Relaxed surfaces of Al2O3 (R-3c)

Miller indices refer to the conventional cell with roughly a = 4.8 Å, c = 13.0 Å. A slab's termination, or an adsorbate's site, needn't be the most stable one. Unless it was free, the lattice is the bulk crystal's, which may come from another functional.

A (0001) slab (8 Al and 12 O atoms), relaxed in RPBE:
20
Lattice="4.8427 0 0 -2.4213 4.1939 0 0 0 22.2412" pbc="T T F"
Al 0 0 7.737
O 1.711 0.042 7.817
O 3.951 1.461 7.817
O 1.603 2.691 7.817
Al 0 2.796 8.689
Al 2.421 1.398 8.977
O 0.744 1.483 10
O -1.509 2.808 10
O 0.765 4.097 10
Al 0 0 10.916
Al 0 2.796 11.325
O -0.744 1.313 12.242
O 1.656 2.893 12.242
O -0.912 4.181 12.242
Al 2.421 1.398 13.264
Al 0 0 13.552
O 3.24 0.105 14.424
O 0.892 1.335 14.424
O 3.132 2.754 14.424
Al 0 2.796 14.504

A (0001) slab with OH added as an adsorbate (24 Al, 1 H and 37 O atoms, net moment 1 μB), relaxed in RPBE with the first 30 atoms held:
62
Lattice="0 8.3878 0 -7.264 4.1939 0 0 0 22.2412" pbc="T T F"
Al 0 0 6.487
Al -2.421 4.194 6.487
Al -4.843 8.388 6.487
O -0.892 1.461 6.567
O -3.24 2.691 6.567
O -5.553 4.236 6.567
O -0.71 4.236 6.567
O -3.313 5.654 6.567
O -5.662 6.885 6.567
O -0.819 6.885 6.567
O -3.132 8.43 6.567
O -5.735 9.848 6.567
Al -4.843 2.796 7.439
Al 0 2.796 7.439
Al -2.421 6.99 7.439
Al -2.421 1.398 7.727
Al -4.843 5.592 7.727
Al 0 5.592 7.727
O -1.509 2.808 8.75
O -4.077 4.097 8.75
O -6.52 5.677 8.75
O -1.677 5.677 8.75
O -3.931 7.002 8.75
O -6.499 8.291 8.75
O -1.656 8.291 8.75
O -4.099 9.87 8.75
O -6.352 11.196 8.75
Al 0 0 9.666
Al -2.421 4.194 9.666
Al -4.843 8.388 9.666
Al -4.842 2.795 10.077
Al -0.005 2.796 10.105
Al -2.422 6.987 10.079
O -0.745 1.287 10.964
O -3.189 2.889 11
O -5.752 4.178 10.998
O -0.936 4.196 10.958
O -3.175 5.51 10.999
O -5.588 7.096 10.966
O -0.763 7.078 10.993
O -3.327 8.377 10.998
O -5.586 9.698 10.993
Al -2.394 1.399 12.02
Al -4.856 5.6 12.022
Al -0.011 5.568 11.997
Al -0.002 0.003 12.302
Al -2.405 4.184 12.304
Al -4.836 8.374 12.295
O -1.649 2.75 13.13
O -6.405 5.57 13.13
O -6.479 8.408 13.097
O -4.023 4.296 13.184
O -1.522 5.522 13.174
O -4.131 6.943 13.185
O -1.599 8.484 13.177
O -3.949 9.715 13.184
O -6.55 11.123 13.175
Al -2.418 6.981 13.262
Al -4.838 11.177 13.259
Al -0.01 2.777 13.843
O -0.028 2.857 15.598
H -6.528 6.727 16.096

A (0001) slab (24 Al and 36 O atoms), relaxed in RPBE with the first 30 atoms held:
60
Lattice="0 8.3878 0 -7.264 4.1939 0 0 0 22.2412" pbc="T T F"
Al 0 0 6.487
Al -2.421 4.194 6.487
Al -4.843 8.388 6.487
O -0.892 1.461 6.567
O -3.24 2.691 6.567
O -5.553 4.236 6.567
O -0.71 4.236 6.567
O -3.313 5.654 6.567
O -5.662 6.885 6.567
O -0.819 6.885 6.567
O -3.132 8.43 6.567
O -5.735 9.848 6.567
Al -4.843 2.796 7.439
Al 0 2.796 7.439
Al -2.421 6.99 7.439
Al -2.421 1.398 7.727
Al -4.843 5.592 7.727
Al 0 5.592 7.727
O -1.509 2.808 8.75
O -4.077 4.097 8.75
O -6.52 5.677 8.75
O -1.677 5.677 8.75
O -3.931 7.002 8.75
O -6.499 8.291 8.75
O -1.656 8.291 8.75
O -4.099 9.87 8.75
O -6.352 11.196 8.75
Al 0 0 9.666
Al -2.421 4.194 9.666
Al -4.843 8.388 9.666
Al -4.843 2.796 10.074
Al 0 2.796 10.075
Al -2.421 6.99 10.074
O -0.744 1.313 10.991
O -3.188 2.893 10.99
O -5.755 4.181 10.99
O -0.912 4.182 10.99
O -3.166 5.507 10.99
O -5.608 7.086 10.99
O -0.765 7.087 10.99
O -3.334 8.376 10.99
O -5.586 9.701 10.99
Al -4.842 5.591 12.012
Al 0 5.593 12.012
Al -2.423 9.786 12.012
Al -2.422 4.195 12.3
Al -4.842 8.388 12.3
Al 0 8.387 12.3
Al -4.843 2.796 13.248
O -1.712 2.754 13.169
Al 0 2.796 13.242
O -4.024 4.299 13.173
O -6.372 5.529 13.169
O -1.529 5.529 13.172
O -4.132 6.947 13.172
O -6.445 8.493 13.169
O -1.603 8.493 13.172
O -3.951 9.723 13.173
O -6.554 11.141 13.173
Al -2.421 6.99 13.252
